Relaxed point defects in BaSe3 (P-421m)

Each is one defect in a periodic cell, named by the atoms that it adds and removes. Nearby atoms may have rearranged, and its site needn't be the most stable one. Unless it was free, the lattice is the bulk crystal's, which may come from another functional.

One Se vacancy (Ba12Se35, charge +4), relaxed in r2SCAN+rVV10:
47
Lattice="7.2955 7.2955 0 -7.2955 7.2955 0 0 0 12.6921" pbc="T T T"
Ba 3.52 10.979 0.032
Ba 0.108 14.417 0.018
Se -0.232 3.349 0.206
Se 0.019 10.953 0.804
Se -1.398 2.199 1.855
Se -1.386 9.57 2.096
Se 4.911 5.836 2.153
Se -2.234 5.931 2.168
Se 2.161 8.567 2.152
Se -5.064 8.761 2.165
Se 1.413 12.311 2.161
Se -3.646 7.341 3.464
Se 3.597 7.258 3.487
Ba 3.674 10.907 4.226
Ba -0.004 14.585 4.209
Ba -0.036 7.354 4.311
Ba -3.613 10.942 4.322
Se 0.018 3.656 5.025
Se 0.009 10.954 4.952
Se 1.437 12.335 6.247
Se -1.351 2.244 6.323
Se -1.381 9.602 6.314
Se 1.374 5.032 6.387
Se -2.284 5.914 6.393
Se 5.024 5.967 6.431
Se -5.039 8.684 6.399
Se 2.253 8.702 6.429
Se -3.648 7.305 7.735
Se 3.651 7.343 7.769
Ba -7.209 7.235 8.446
Ba -3.661 3.682 8.457
Ba -0.034 7.332 8.457
Ba -3.622 10.955 8.476
Se 0.072 3.706 9.174
Se 0.011 10.942 9.156
Se 1.419 5.094 10.519
Se -1.384 9.589 10.512
Se 1.412 12.311 10.49
Se -2.282 5.902 10.629
Se -5.026 8.654 10.611
Se 2.268 8.687 10.645
Se 5.03 5.971 10.651
Se -1.23 2.363 10.818
Se -3.654 7.282 11.964
Se 3.605 7.283 11.995
Ba -0.097 7.367 12.624
Ba -3.605 10.878 12.636
